Relaxed structures from a DFT study of one Nb atom on free-standing monolayer 1T-PtS2 with one S vacancy in the upper face

They can include metastable forms and reference structures, such as a clean host or a free molecule. Learned potentials proposed many of the starting structures, and made any amorphous part.

A slab (NbPt16S31, net moment 1 μB), relaxed in r2SCAN+rVV10:
48
Lattice="14.0943 0 0 -7.0471 12.206 0 0 0 16" pbc="T T F"
Nb 7.05 9.936 6.165
S 7.039 7.704 6.898
S 7.044 2.01 7.338
S 0.001 2.077 7.321
S 3.572 2.077 7.323
S 10.512 2.078 7.315
S 5.264 5.024 7.3
S 8.823 5.024 7.297
S -1.769 5.103 7.329
S 1.765 5.104 7.333
S -0.002 8.147 7.323
S -3.531 8.154 7.288
S 3.526 8.153 7.29
S -1.776 11.199 7.336
S 1.773 11.197 7.335
S -5.356 11.212 7.366
S 5.358 11.205 7.371
Pt 1.697 1.067 8.536
Pt 12.394 1.066 8.528
Pt 5.295 7.107 8.493
Pt 8.794 7.108 8.489
Pt 5.254 1.012 8.599
Pt 8.836 1.012 8.597
Pt 7.045 4.048 8.562
Pt -0.003 4.103 8.576
Pt 3.515 4.071 8.592
Pt 10.574 4.07 8.587
Pt -1.772 7.14 8.568
Pt 1.767 7.14 8.57
Pt -3.548 10.163 8.567
Pt -0.002 10.184 8.574
Pt 3.545 10.163 8.567
Pt 7.047 10.341 8.843
S 7.045 6.108 9.75
S 3.442 0.006 9.82
S 7.045 0 9.833
S 10.649 0.009 9.815
S -1.737 3.044 9.817
S 1.73 3.05 9.825
S 5.281 3.053 9.835
S 8.809 3.053 9.832
S -0.003 6.139 9.825
S 3.551 6.141 9.806
S 10.539 6.139 9.802
S 5.322 9.137 9.808
S 8.77 9.136 9.806
S -1.789 9.181 9.803
S 1.785 9.182 9.804

A slab (NbPt16S31, net moment 3 μB), relaxed in r2SCAN+rVV10:
48
Lattice="14.0943 0 0 -7.0471 12.206 0 0 0 16" pbc="T T F"
Nb 14.091 0.001 6.222
S -0.002 2.115 7.148
S 3.73 2.156 7.086
S 10.36 2.156 7.086
S 7.045 7.898 7.087
S -5.219 11.151 7.148
S 5.215 11.15 7.15
S 7.045 2.036 7.23
S 5.284 5.087 7.23
S 8.807 5.087 7.23
S -1.768 5.116 7.253
S 1.764 5.116 7.253
S -3.503 8.12 7.253
S -0.002 8.138 7.279
S 3.498 8.12 7.254
S -1.737 11.18 7.253
S 1.732 11.179 7.254
Pt 1.745 1.01 8.319
Pt 12.346 1.009 8.321
Pt 7.045 10.191 8.321
Pt 5.285 1.027 8.471
Pt 8.805 1.027 8.471
Pt -0.002 4.098 8.483
Pt 3.53 4.067 8.471
Pt 7.045 4.07 8.474
Pt 10.56 4.067 8.471
Pt -1.761 7.123 8.534
Pt 1.756 7.123 8.534
Pt 5.29 7.116 8.471
Pt 8.8 7.116 8.471
Pt -3.501 10.159 8.483
Pt -0.003 10.169 8.534
Pt 3.496 10.158 8.485
S 3.453 0.042 9.664
S 10.638 0.042 9.665
S 1.76 2.973 9.664
S 12.33 2.973 9.664
S 5.283 3.052 9.717
S 8.808 3.052 9.717
S 7.045 6.105 9.717
S 5.353 9.195 9.665
S 8.737 9.196 9.664
S 7.045 0.008 9.763
S -0.002 6.096 9.777
S 3.527 6.101 9.763
S 10.563 6.101 9.763
S -1.771 9.16 9.777
S 1.765 9.159 9.778

A slab (NbPt16S31, net moment 3 μB), relaxed in r2SCAN+rVV10:
48
Lattice="14.0943 0 0 -7.0471 12.206 0 0 0 16" pbc="T T F"
Pt 11.634 0.707 6.35
S 10.13 2.316 6.711
S 5.34 10.746 6.655
S 7.03 2.041 7.148
S 0.089 2.066 7.087
S 3.632 2.101 7.112
S -1.724 5.092 7.111
S 5.294 5.1 7.144
S 7.094 8.001 7.059
S -3.512 8.145 7.148
S 0.016 8.146 7.136
S 3.523 8.13 7.125
S -5.248 11.243 7.09
S -1.745 11.208 7.145
S 1.769 11.215 7.072
S 1.784 5.105 7.163
S 8.853 5.13 7.168
Pt 7.059 10.279 8.248
Pt 8.81 1.061 8.307
Pt 10.597 4.05 8.311
Pt 3.577 10.191 8.272
Nb 12.802 0.548 8.412
Pt 1.739 1 8.359
Pt 5.296 1.034 8.405
Pt 0.025 4.061 8.369
Pt 3.537 4.073 8.409
Pt 7.062 4.093 8.377
Pt -1.74 7.123 8.38
Pt 1.782 7.137 8.395
Pt 5.312 7.146 8.373
Pt 8.829 7.146 8.417
Pt -3.515 10.196 8.366
Pt 0.026 10.19 8.368
S 10.676 0.059 9.543
S 12.395 2.861 9.509
S 5.339 9.231 9.543
S 3.493 0.015 9.623
S 7.104 0.003 9.636
S 1.758 3.021 9.633
S 5.313 3.073 9.645
S 8.844 3.056 9.584
S -3.464 6.054 9.64
S 0.014 6.101 9.636
S 7.056 6.125 9.635
S -1.746 9.168 9.625
S 1.83 9.224 9.595
S -5.348 9.272 9.582
S 3.545 6.131 9.65

A slab (NbPt16S31, net moment 3 μB), relaxed in r2SCAN+rVV10:
48
Lattice="14.0943 0 0 -7.0471 12.206 0 0 0 16" pbc="T T F"
Pt 11.212 0.303 5.963
S 10.251 2.123 6.887
S 0.023 1.986 7.436
S 3.618 2.086 7.444
S 7.026 2.067 7.442
S 1.796 11.177 7.392
S 5.348 11.209 7.415
S -1.751 5.109 7.49
S 1.759 5.064 7.498
S 5.291 5.106 7.49
S 8.839 5.135 7.497
S 0.022 8.144 7.484
S 7.079 8.086 7.461
S -3.489 8.151 7.5
S 3.559 8.159 7.486
S -5.229 11.188 7.451
S -1.724 11.201 7.474
Nb 11.929 1.31 8.32
Pt 8.838 1.049 8.594
Pt 7.137 10.209 8.641
Pt 1.761 0.961 8.673
Pt 5.302 1.031 8.726
Pt 0.001 4.042 8.718
Pt 3.524 4.057 8.743
Pt 7.061 4.094 8.718
Pt 10.6 4.092 8.734
Pt -1.734 7.136 8.749
Pt 1.789 7.12 8.72
Pt 5.319 7.151 8.738
Pt -3.477 10.187 8.724
Pt 0.045 10.189 8.713
Pt 3.574 10.195 8.677
Pt 8.833 7.165 8.758
S 3.511 0.019 9.944
S 7.132 0.04 9.924
S 10.613 0.054 9.929
S 8.838 3.039 9.903
S 1.821 9.18 9.943
S 5.358 9.242 9.938
S 1.747 2.981 9.957
S 5.305 3.065 9.977
S 12.323 3.051 10.016
S 0.034 6.078 9.963
S 3.544 6.112 9.983
S 7.066 6.119 9.985
S -3.506 6.214 10.037
S -5.25 9.219 9.981
S -1.723 9.173 9.999

A slab (NbPt16S31, net moment 3 μB), relaxed in r2SCAN+rVV10:
48
Lattice="14.0943 0 0 -7.0471 12.206 0 0 0 16" pbc="T T F"
Pt 13.182 0.527 5.973
S 10.247 2.221 7.021
S 0.091 2.066 7.339
S 5.303 11.094 7.339
S 6.994 2.048 7.45
S -1.759 5.13 7.429
S 8.77 5.124 7.45
S -5.304 11.199 7.412
S 1.725 11.164 7.429
S 3.569 2.083 7.459
S 1.739 5.118 7.51
S 5.253 5.104 7.488
S -3.547 8.145 7.467
S 3.485 8.141 7.51
S 7.028 8.073 7.459
S -0.026 8.152 7.506
S -1.78 11.205 7.467
Nb 12.009 1.204 8.142
Pt 1.736 0.982 8.626
Pt 8.813 1.035 8.614
Pt 10.557 4.056 8.614
Pt 7.065 10.212 8.626
Pt 5.261 1.028 8.73
Pt -0.017 4.101 8.701
Pt 3.488 4.069 8.744
Pt 7.02 4.084 8.709
Pt -1.785 7.132 8.727
Pt 8.787 7.136 8.73
Pt 5.267 7.151 8.744
Pt -3.545 10.184 8.701
Pt -0.022 10.186 8.727
Pt 3.487 10.17 8.701
Pt 1.731 7.138 8.765
S 3.453 0.009 9.936
S 7.093 0.042 9.927
S 10.641 0.046 9.88
S 1.698 2.995 9.933
S 8.814 3.048 9.894
S 12.328 2.968 9.88
S 10.558 6.042 9.927
S 5.303 9.238 9.933
S 8.766 9.211 9.935
S 5.272 3.065 9.979
S 3.502 6.115 9.996
S 7.029 6.108 9.979
S -0.042 6.166 10.027
S -1.781 9.166 9.984
S 1.686 9.159 10.027

A slab (NbPt16S31, net moment 3 μB), relaxed in r2SCAN+rVV10:
48
Lattice="14.0943 0 0 -7.0471 12.206 0 0 0 16" pbc="T T F"
S 0.201 2.313 6.478
S 5.144 10.878 6.481
S 3.746 2.153 6.629
S 10.273 2.205 6.6
S 7.055 7.887 6.63
S -5.264 11.176 6.555
S 5.284 5.088 6.722
S 1.781 5.153 6.73
S 3.475 8.089 6.732
S 7.05 2.035 6.792
S -1.815 5.122 6.807
S 8.809 5.083 6.792
S -3.545 8.131 6.755
S -0.041 8.161 6.796
S -1.767 11.211 6.754
S 1.704 11.216 6.808
Pt 13.506 0.341 7.367
Pt 1.852 1.126 7.704
Pt 6.997 10.04 7.706
Pt -3.57 10.198 7.943
Pt 5.274 1.032 8.018
Pt -0.006 4.121 7.996
Pt 3.529 4.097 7.974
Pt 7.03 4.079 8.02
Pt 1.732 7.137 8.03
Pt 5.264 7.102 7.975
Pt 8.79 7.122 8.018
Pt -1.796 7.151 8.047
Pt -0.044 10.186 8.047
Pt 3.474 10.151 7.998
Pt 8.747 1.035 8.082
Pt 10.524 4.112 8.081
Nb 11.633 1.419 8.303
S 3.406 0.049 9.127
S 1.77 3.015 9.134
S 5.321 9.166 9.136
S 8.708 9.232 9.128
S 6.994 0.001 9.316
S 5.258 3.078 9.256
S -3.55 6.147 9.316
S -0.019 6.133 9.297
S 3.494 6.12 9.263
S 7.01 6.113 9.256
S -1.836 9.197 9.27
S 1.725 9.156 9.298
S 8.765 3.077 9.356
S -1.775 3.267 9.519
S 3.328 12.109 9.522

A slab (NbPt16S31, net moment 3 μB), relaxed in r2SCAN+rVV10:
48
Lattice="14.0943 0 0 -7.0471 12.206 0 0 0 16" pbc="T T F"
S 0.067 2.074 6.529
S 10.395 2.106 6.56
S 3.561 2.073 6.661
S 6.995 2.055 6.708
S -1.808 5.074 6.711
S 1.689 5.068 6.715
S 5.257 5.116 6.704
S 8.801 5.08 6.731
S -3.553 8.141 6.714
S -0.048 8.144 6.708
S 7.02 8.128 6.689
S 3.484 8.165 6.704
S -5.312 11.21 6.677
S -1.799 11.205 6.714
S 1.712 11.206 6.7
S 5.24 11.253 6.671
Pt 1.776 1.036 7.875
Pt 8.755 1.035 7.944
Nb 12.314 1.403 7.918
Pt 3.489 4.083 7.944
Pt 1.724 7.128 7.944
Pt -3.566 10.184 7.943
Pt 3.493 10.22 7.934
Pt 6.995 10.221 7.881
Pt 5.246 1.028 7.966
Pt -0.056 4.041 7.958
Pt 7.009 4.089 7.957
Pt 10.544 4.056 7.984
Pt -1.798 7.12 7.963
Pt 8.773 7.138 7.963
Pt 5.252 7.16 7.956
Pt -0.039 10.183 7.954
S 3.474 -0.001 9.202
S 7 -0.001 9.216
S 10.532 0.029 9.204
S 1.73 3.022 9.174
S 5.245 3.079 9.195
S 8.761 3.062 9.218
S -0.027 6.079 9.191
S 3.489 6.127 9.195
S 7.006 6.13 9.209
S 10.53 6.095 9.212
S -1.802 9.165 9.208
S 1.735 9.164 9.185
S 5.264 9.228 9.171
S 8.739 9.201 9.171
Pt 13.955 0.129 9.313
S -1.789 3.217 9.471

A slab (NbPt16S31, net moment 3 μB), relaxed in r2SCAN+rVV10:
48
Lattice="14.0943 0 0 -7.0471 12.206 0 0 0 16" pbc="T T F"
S 0.028 2.829 6.066
S 6.136 11.625 6.429
S 10.388 2.006 7.098
S -1.86 5.174 7.083
S 1.884 5.224 7.094
S 3.546 2.015 7.229
S 6.967 2.057 7.219
S 5.285 5.13 7.244
S 8.802 5.065 7.244
S 7.052 8.107 7.171
S -5.029 11.167 7.201
S -3.51 8.127 7.264
S -0.02 8.147 7.301
S 3.529 8.245 7.314
S -1.739 11.143 7.341
S 1.678 11.11 7.349
Nb -0.407 1.452 7.758
Pt 11.523 0.139 7.852
Pt 0.031 4.171 8.13
Pt 7.178 10.324 8.214
Pt 10.576 3.994 8.402
Pt 3.511 4.069 8.429
Pt 1.839 0.84 8.48
Pt 5.26 1.002 8.533
Pt 8.671 1.011 8.494
Pt 7.02 4.09 8.483
Pt -1.776 7.079 8.501
Pt 1.771 7.131 8.5
Pt 8.793 7.125 8.468
Pt 5.308 7.191 8.484
Pt -3.475 10.114 8.571
Pt -0.041 10.12 8.634
Pt 3.42 10.13 8.702
S -1.569 2.979 9.417
S 1.65 3.021 9.528
S 5.414 9.32 9.627
S 8.795 3.045 9.701
S 5.242 3.069 9.729
S 0.013 5.975 9.655
S 10.558 6.029 9.699
S 3.545 6.11 9.713
S 7.041 6.129 9.726
S 8.712 9.196 9.68
S -0.058 12.203 9.824
S 10.379 0.014 9.854
S -1.773 9.036 9.878
S 1.648 9.036 9.905
S -3.346 12.074 9.934

A slab (NbPt16S31, net moment 3 μB), relaxed in r2SCAN+rVV10:
48
Lattice="14.0943 0 0 -7.0471 12.206 0 0 0 16" pbc="T T F"
S 0.112 2.138 6.341
S 5.252 11.041 6.342
S -5.279 11.185 6.433
S 10.594 2.021 6.53
S 3.647 2.078 6.455
S 1.784 5.055 6.508
S 5.335 5.057 6.533
S 7.071 8.009 6.455
S -3.499 8.117 6.523
S 0.007 8.133 6.536
S 3.561 8.133 6.508
S -1.732 11.177 6.523
S 7.122 2.015 6.572
S 8.863 5.031 6.572
S -1.75 5.085 6.577
S 1.768 11.179 6.577
Nb 12.525 0.907 7.411
Pt 1.738 0.983 7.624
Pt 7.065 10.209 7.624
Pt -3.527 10.173 7.724
Pt 5.291 1.005 7.772
Pt 3.548 4.04 7.768
Pt 7.084 4.047 7.814
Pt 0.034 4.082 7.798
Pt -1.748 7.125 7.802
Pt 1.789 7.104 7.754
Pt 5.322 7.114 7.769
Pt 8.822 7.121 7.772
Pt 3.529 10.135 7.798
Pt 0.002 10.157 7.802
Pt 8.838 0.966 7.872
Pt 10.629 4.069 7.872
S 3.448 0.008 8.937
S 8.765 9.216 8.937
S 1.777 2.97 8.976
S 5.296 3.033 9.03
S 0.049 6.094 9.022
S 3.544 6.091 9.013
S 7.068 6.102 9.03
S 1.794 9.116 9.022
S -1.778 9.164 9.034
S 5.363 9.182 8.976
S 8.849 3.028 9.095
S -3.526 6.133 9.05
S -0.027 12.193 9.05
S -1.649 3.465 9.39
S 3.221 11.902 9.39
Pt 11.858 1.291 9.659

A slab (NbPt16S31, net moment 3 μB), relaxed in r2SCAN+rVV10:
48
Lattice="14.0943 0 0 -7.0471 12.206 0 0 0 16" pbc="T T F"
S -0.005 2.4 5.66
Nb -0.002 0.926 7.232
S -5.344 11.235 7.622
S 5.34 11.235 7.623
S -3.538 8.12 7.72
S -0.002 8.129 7.731
S 3.534 8.12 7.72
S 7.045 8.077 7.729
S -1.749 11.188 7.745
S 1.745 11.188 7.745
S 3.547 2.046 7.758
S 10.544 2.046 7.758
S 7.045 2.055 7.753
S -1.734 5.045 7.781
S 1.73 5.045 7.781
S 5.287 5.082 7.775
S 8.803 5.082 7.776
Pt 7.045 10.21 8.892
Pt 1.79 1.025 8.957
Pt 5.275 1.01 9.008
Pt 8.815 1.01 9.008
Pt 12.3 1.025 8.957
Pt -0.002 3.992 9.016
Pt 3.512 4.051 9.019
Pt 7.045 4.069 9.029
Pt 10.578 4.051 9.019
Pt -1.762 7.108 8.985
Pt 1.758 7.108 8.984
Pt 5.289 7.135 9.007
Pt 8.801 7.135 9.008
Pt -3.501 10.166 8.977
Pt -0.002 10.161 8.999
Pt 3.497 10.166 8.977
S 1.728 2.968 10.224
S 12.363 2.968 10.224
S -3.522 6.103 10.241
S 3.518 6.103 10.241
S -1.787 9.16 10.216
S 1.783 9.16 10.216
S 5.322 9.22 10.197
S 8.768 9.22 10.197
S -0.002 12.202 10.244
S 5.282 3.039 10.269
S 8.808 3.039 10.269
S 7.045 6.114 10.272
S -0.002 6.219 10.291
S -3.408 12.104 10.339
S 3.404 12.104 10.34

A slab (NbPt16S31, net moment 3 μB), relaxed in r2SCAN+rVV10:
48
Lattice="14.0943 0 0 -7.0471 12.206 0 0 0 16" pbc="T T F"
S 3.692 2.106 6.68
S 10.4 2.106 6.68
S 7.046 7.912 6.68
S -0.002 2.003 6.807
S 7.046 2 6.798
S -1.764 5.062 6.806
S 1.762 5.062 6.806
S 5.278 5.062 6.798
S 8.814 5.062 6.797
S -3.524 8.108 6.804
S -0.001 8.111 6.796
S 3.521 8.108 6.805
S -5.291 11.169 6.803
S -1.761 11.163 6.805
S 1.758 11.163 6.805
S 5.288 11.169 6.803
Pt 1.817 1.025 8.009
Pt 5.299 0.997 8.048
Pt 8.793 0.997 8.047
Pt 12.275 1.025 8.01
Pt -0.001 4.049 8.049
Pt 7.046 4.042 8.029
Pt 3.535 4.052 8.048
Pt 10.557 4.052 8.048
Pt 5.282 7.077 8.048
Pt 8.81 7.077 8.048
Pt -3.52 10.142 8.047
Pt 3.517 10.142 8.048
Pt 7.046 10.082 8.002
Pt -1.762 7.095 8.052
Pt 1.759 7.095 8.053
Pt -0.001 10.144 8.052
S 1.766 3.024 9.295
S 5.292 3.03 9.289
S 8.799 3.03 9.289
S 12.326 3.024 9.296
S -0.001 6.075 9.298
S 3.511 6.083 9.32
S 7.046 6.066 9.289
S 10.581 6.083 9.32
S -1.765 9.13 9.297
S 1.763 9.13 9.297
S 5.291 9.126 9.29
S 8.801 9.125 9.29
S -3.525 12.185 9.294
S -0.001 12.167 9.319
S 3.522 12.185 9.294
Nb 7.046 12.178 9.273

A slab (NbPt16S31, net moment 3 μB), relaxed in r2SCAN+rVV10:
48
Lattice="14.0943 0 0 -7.0471 12.206 0 0 0 16" pbc="T T F"
S 0.032 2.729 6.089
S 6.054 11.48 6.587
S 10.264 2.22 6.811
S -1.835 5.19 7.034
S 1.86 5.174 7.078
S 3.529 1.974 7.242
S 6.952 2.063 7.173
S 5.27 5.13 7.227
S 8.78 5.123 7.196
S 7.076 8.116 7.191
S 3.535 8.225 7.245
S -5.017 11.144 7.202
S 1.668 11.116 7.22
S -3.496 8.129 7.263
S -0.007 8.149 7.262
S -1.724 11.145 7.318
Pt 11.223 0.219 7.434
Nb -0.529 1.379 7.764
Pt 0.01 4.128 8.12
Pt 10.561 4.042 8.302
Pt 7.227 10.285 8.274
Pt 8.725 1.025 8.371
Pt 3.496 4.045 8.418
Pt 7.017 4.098 8.441
Pt 1.787 7.113 8.443
Pt 1.765 0.81 8.474
Pt 5.28 1.002 8.509
Pt -1.748 7.079 8.475
Pt 8.812 7.128 8.478
Pt 5.307 7.198 8.462
Pt -3.442 10.115 8.57
Pt -0.006 10.123 8.583
Pt 3.43 10.184 8.555
S -1.644 2.939 9.358
S 1.625 2.988 9.51
S 8.822 3.046 9.604
S 0.031 5.958 9.614
S 5.39 9.351 9.585
S 10.469 0.025 9.685
S 5.253 3.068 9.701
S 10.589 6.013 9.68
S 3.541 6.103 9.676
S 7.038 6.126 9.709
S 8.77 9.182 9.716
S 7.076 0.018 9.757
S 1.724 9.037 9.827
S -1.716 9.045 9.851
S -3.328 12.087 9.911

A slab (NbPt16S31, net moment 3 μB), relaxed in r2SCAN+rVV10:
48
Lattice="14.0943 0 0 -7.0471 12.206 0 0 0 16" pbc="T T F"
S -0.128 2.144 6.34
S -5.264 11.05 6.349
S 5.268 11.189 6.438
S 3.489 2.026 6.532
S 10.433 2.083 6.457
S -1.798 5.061 6.508
S 8.746 5.062 6.537
S 7.01 8.017 6.461
S -3.574 8.139 6.509
S -0.019 8.138 6.538
S 3.487 8.122 6.527
S 1.72 11.182 6.527
S 6.961 2.02 6.577
S 5.219 5.037 6.576
S 1.738 5.09 6.577
S -1.779 11.183 6.581
Nb 1.556 0.918 7.413
Pt 12.344 0.987 7.627
Pt 7.017 10.215 7.629
Pt 3.515 10.178 7.729
Pt 8.79 1.01 7.777
Pt 10.534 4.045 7.771
Pt -0.048 4.087 7.797
Pt 6.997 4.052 7.818
Pt -1.802 7.109 7.755
Pt 1.736 7.129 7.804
Pt 5.26 7.126 7.776
Pt 8.76 7.119 7.772
Pt -3.54 10.14 7.802
Pt -0.014 10.161 7.806
Pt 5.245 0.97 7.875
Pt 3.453 4.074 7.873
S 10.635 0.013 8.941
S 5.316 9.22 8.943
S 8.785 3.038 9.034
S 12.305 2.975 8.976
S -0.062 6.098 9.022
S 7.014 6.107 9.035
S 10.538 6.097 9.015
S -1.806 9.119 9.024
S 1.766 9.168 9.037
S 8.72 9.188 8.979
S 5.232 3.033 9.098
S 3.513 6.137 9.053
S 0.015 12.198 9.054
S 1.634 3.466 9.388
S -3.232 11.904 9.395
Pt 2.227 1.294 9.66

A slab (NbPt16S31, net moment 3 μB), relaxed in r2SCAN+rVV10:
48
Lattice="14.0943 0 0 -7.0471 12.206 0 0 0 16" pbc="T T F"
S 3.726 2.158 6.55
S 7.048 2.028 6.849
S -0.012 2.097 6.768
S 10.533 2.054 6.828
S -1.78 5.105 6.819
S 1.765 5.112 6.832
S 5.274 5.101 6.85
S 8.808 5.093 6.838
S -3.522 8.123 6.82
S 7.039 8.107 6.83
S -5.243 11.157 6.769
S -1.744 11.189 6.832
S 5.323 11.218 6.824
S 0.021 8.157 6.852
S 3.542 8.156 6.852
S 1.781 11.206 6.852
Pt 12.366 1.051 8.023
Nb 2.072 1.202 8.032
Pt 7.087 10.196 8.025
Pt 5.261 1.023 8.07
Pt 8.816 1.025 8.109
Pt -0.003 4.101 8.081
Pt 3.51 4.055 8.07
Pt 7.044 4.074 8.087
Pt 10.576 4.075 8.087
Pt -1.756 7.131 8.081
Pt 1.774 7.136 8.096
Pt 5.29 7.133 8.11
Pt 8.81 7.133 8.088
Pt -3.503 10.163 8.081
Pt 0.014 10.185 8.096
Pt 3.557 10.199 8.083
S 7.011 0.025 9.33
S 10.632 0.031 9.318
S -1.744 3.047 9.314
S 5.267 3.048 9.334
S 8.808 3.069 9.342
S -3.515 6.115 9.327
S 0.001 6.124 9.337
S 3.521 6.07 9.33
S 7.055 6.104 9.343
S -5.287 9.183 9.315
S -1.749 9.155 9.338
S 1.786 9.176 9.345
S 5.336 9.203 9.319
Pt 0.223 0.138 9.404
S 1.719 3.147 9.449
S -3.468 12.132 9.45
